Relaxed surfaces of CsRb2Br2Cl (I4/mmm)

Miller indices refer to the conventional cell with roughly a = 5.0 Å, c = 21.1 Å. A slab's termination, or an adsorbate's site, needn't be the most stable one. Unless it was free, the lattice is the bulk crystal's, which may come from another functional.

A (001) slab (4 Br, 2 Cl, 2 Cs and 4 Rb atoms), relaxed in r2SCAN+rVV10 with the first 4 atoms held:
12
Lattice="4.8575 0 0 0 4.8575 0 0 0 33.6544" pbc="T T F"
Br 0 0 14.977
Rb 2.429 2.429 15.141
Cs 0 0 18.514
Cl 2.429 2.429 18.514
Cs 2.429 2.429 8.157
Cl 0 0 8.283
Rb 0 0 11.573
Br 2.429 2.429 11.695
Rb 2.429 2.429 21.915
Br 0 0 22.041
Rb 0 0 25.4
Br 2.429 2.429 25.354

A (110) slab (10 Br, 5 Cl, 5 Cs and 10 Rb atoms), relaxed in r2SCAN+rVV10:
30
Lattice="6.8695 0 0 -3.4348 10.3237 0 0 0 30.119" pbc="T T F"
Cs 0 0 8.149
Cl 3.435 0 8.203
Rb 3.435 3.358 8.239
Br 0 3.548 8.203
Br 3.435 6.776 8.203
Rb 0 6.965 8.239
Cl 0 0 11.584
Cs 3.435 0 11.62
Rb 0 3.375 11.619
Br 3.435 3.537 11.631
Br 0 6.787 11.631
Rb 3.435 6.949 11.619
Cs 0 0 15.06
Cl 3.435 0 15.06
Rb 3.435 3.373 15.06
Br 0 3.536 15.06
Br 3.435 6.787 15.06
Rb 0 6.95 15.06
Cl 0 0 18.535
Cs 3.435 0 18.499
Rb 0 3.375 18.5
Br 3.435 3.537 18.488
Br 0 6.787 18.488
Rb 3.435 6.949 18.5
Cl 3.435 0 21.916
Rb 3.435 3.358 21.88
Br 0 3.548 21.916
Br 3.435 6.776 21.916
Rb 0 6.965 21.88
Cs 0 0 21.97

A (116) slab (10 Br, 5 Cl, 5 Cs and 10 Rb atoms), relaxed in r2SCAN+rVV10:
30
Lattice="6.8695 0 0 0 14.5862 0 0 0 31.1017" pbc="T T F"
Br 0 12.116 8.247
Rb 3.435 12.278 8.442
Cs 0 0.093 10.633
Br 3.435 9.759 10.646
Cl 3.435 0.027 10.701
Rb 0 9.891 10.762
Br 0 7.339 12.989
Rb 3.435 2.236 13.143
Rb 3.435 7.494 13.136
Cl 0 12.253 13.115
Cs 3.435 12.247 13.172
Br 0 2.376 13.27
Br 3.435 4.863 15.301
Rb 0 4.966 15.44
Cs 0 9.761 15.551
Cl 3.435 9.761 15.551
Rb 0 14.555 15.662
Br 3.435 0.073 15.801
Br 0 2.56 17.832
Cs 3.435 7.275 17.929
Rb 3.435 2.699 17.959
Cl 0 7.268 17.986
Rb 3.435 12.027 17.966
Br 0 12.183 18.113
Rb 0 9.631 20.34
Cl 3.435 4.908 20.401
Cs 0 4.842 20.469
Br 3.435 9.762 20.456
Rb 3.435 7.244 22.659
Br 0 7.406 22.854

A (310) slab (14 Br, 7 Cl, 7 Cs and 14 Rb atoms), relaxed in r2SCAN+rVV10:
42
Lattice="12.8673 0 0 3.6987 12.3243 0 0 0 25.5964" pbc="T T F"
Cs 12.807 0.081 8.118
Br 2.82 2.206 8.209
Br 13.642 10.257 8.209
Rb 5.548 4.273 8.309
Cl 8.241 6.219 8.305
Rb 10.879 8.239 8.309
Cl 11.07 2.416 9.724
Rb 8.366 0.415 9.786
Rb 13.764 4.431 9.786
Br 3.606 6.513 9.784
Cs 6.448 8.629 9.758
Br 9.292 10.743 9.784
Cl 4.583 11.136 11.134
Rb 3.624 0.797 11.19
Br 6.386 2.803 11.243
Br 12.046 7.014 11.243
Rb 14.761 9.082 11.19
Cs 9.241 4.875 11.263
Cs 11.95 1.232 12.798
Br 1.921 3.344 12.798
Rb 4.662 5.383 12.798
Cl 7.366 7.395 12.798
Rb 10.07 9.406 12.798
Br 12.811 11.445 12.798
Cs 5.492 9.914 14.333
Rb 7.41 1.668 14.406
Rb 12.838 5.707 14.406
Br 2.686 7.775 14.354
Br 8.347 11.986 14.354
Cl 10.15 3.653 14.463
Rb 2.668 2.05 15.811
Br 5.441 4.046 15.813
Cs 8.284 6.16 15.839
Br 11.127 8.276 15.813
Rb 13.836 10.358 15.811
Cl 12.831 0.049 15.872
Rb 3.854 6.55 17.288
Cl 6.492 8.57 17.291
Rb 9.184 10.516 17.288
Br 8.214 0.259 17.388
Br 13.957 4.532 17.388
Cs 11.094 2.384 17.479

A (001) slab (4 Br, 2 Cl, 2 Cs and 4 Rb atoms), relaxed in r2SCAN+rVV10:
12
Lattice="4.8575 0 0 0 4.8575 0 0 0 33.778" pbc="T T F"
Br 0 0 8.195
Rb 2.429 2.429 8.377
Cs 0 0 11.725
Cl 2.429 2.429 11.713
Rb 2.429 2.429 15.098
Br 0 0 15.267
Br 2.429 2.429 18.511
Rb 0 0 18.68
Cl 0 0 22.065
Cs 2.429 2.429 22.053
Rb 0 0 25.401
Br 2.429 2.429 25.583

A (114) slab (10 Br, 5 Cl, 5 Cs and 10 Rb atoms), relaxed in r2SCAN+rVV10:
30
Lattice="6.8695 0 0 3.4348 12.4004 0 0 0 31.7372" pbc="T T F"
Br 3.435 1.885 8.238
Rb 6.87 2.079 8.406
Cs 3.435 4.867 10.086
Cl 6.87 4.809 10.167
Br 3.435 12.398 11.019
Rb 3.435 0.198 11.132
Rb 6.87 7.491 12.097
Br 3.435 7.647 12.206
Cl 3.435 2.929 12.979
Cs 6.87 2.899 13.031
Br 6.87 10.463 13.807
Rb 3.435 10.571 13.899
Rb 3.435 5.655 14.942
Br 6.87 5.8 15.036
Cs 3.435 0.984 15.869
Cl 6.87 0.984 15.869
Br 3.435 8.567 16.701
Rb 6.87 8.713 16.795
Rb 6.87 3.797 17.838
Br 3.435 3.905 17.93
Cs 3.435 11.469 18.707
Cl 6.87 11.439 18.758
Br 6.87 6.721 19.531
Rb 3.435 6.877 19.64
Rb 3.435 1.769 20.606
Br 6.87 1.97 20.718
Cl 3.435 9.559 21.57
Cs 6.87 9.501 21.651
Rb 3.435 12.289 23.331
Br 3.435 0.082 23.499

A (112) slab (10 Br, 5 Cl, 5 Cs and 10 Rb atoms), relaxed in r2SCAN+rVV10 with the first 14 atoms held:
30
Lattice="6.8695 0 0 0 10.8801 0 0 0 31.6107" pbc="T T F"
Rb 3.435 1.032 12.514
Br 0 1.188 12.566
Br 3.435 4.271 13.592
Rb 0 4.427 13.643
Cl 0 7.627 14.708
Cs 3.435 7.627 14.708
Br 3.435 0.103 15.825
Rb 0 10.828 15.773
Br 0 3.187 16.851
Rb 3.435 3.342 16.902
Cs 0 6.543 17.967
Cl 3.435 6.543 17.967
Rb 3.435 9.743 19.032
Br 0 9.899 19.084
Cs 3.435 9.883 8.129
Cl 0 10.071 8.231
Rb 0 2.181 9.313
Br 3.435 2.277 9.329
Br 0 5.363 10.369
Rb 3.435 5.459 10.458
Cl 3.435 8.68 11.33
Cs 0 8.73 11.362
Br 3.435 2.095 20.146
Rb 0 2.288 20.23
Cl 0 5.494 21.204
Cs 3.435 5.451 21.209
Rb 0 8.638 22.237
Br 3.435 8.741 22.304
Rb 3.435 0.966 23.337
Br 0 0.955 23.356

A (112) slab (10 Br, 5 Cl, 5 Cs and 10 Rb atoms), relaxed in r2SCAN+rVV10:
30
Lattice="6.8695 0 0 0 10.8801 0 0 0 31.6497" pbc="T T F"
Br 0 5.46 8.17
Rb 3.435 5.71 8.286
Cs 0 8.776 9.262
Cl 3.435 8.753 9.331
Rb 3.435 0.954 10.48
Br 0 1.141 10.542
Br 3.435 4.253 11.339
Rb 0 4.408 11.397
Cl 0 7.628 12.52
Cs 3.435 7.606 12.57
Rb 0 10.801 13.693
Br 3.435 0.07 13.754
Br 0 3.212 14.649
Rb 3.435 3.353 14.693
Cs 0 6.543 15.825
Cl 3.435 6.543 15.825
Rb 3.435 9.733 16.957
Br 0 9.874 17
Br 3.435 2.136 17.896
Rb 0 2.285 17.957
Cl 0 5.458 19.13
Cs 3.435 5.48 19.08
Rb 0 8.677 20.252
Br 3.435 8.833 20.31
Br 0 1.065 21.108
Rb 3.435 1.251 21.169
Cl 3.435 4.333 22.319
Cs 0 4.31 22.388
Rb 3.435 7.376 23.363
Br 0 7.626 23.48
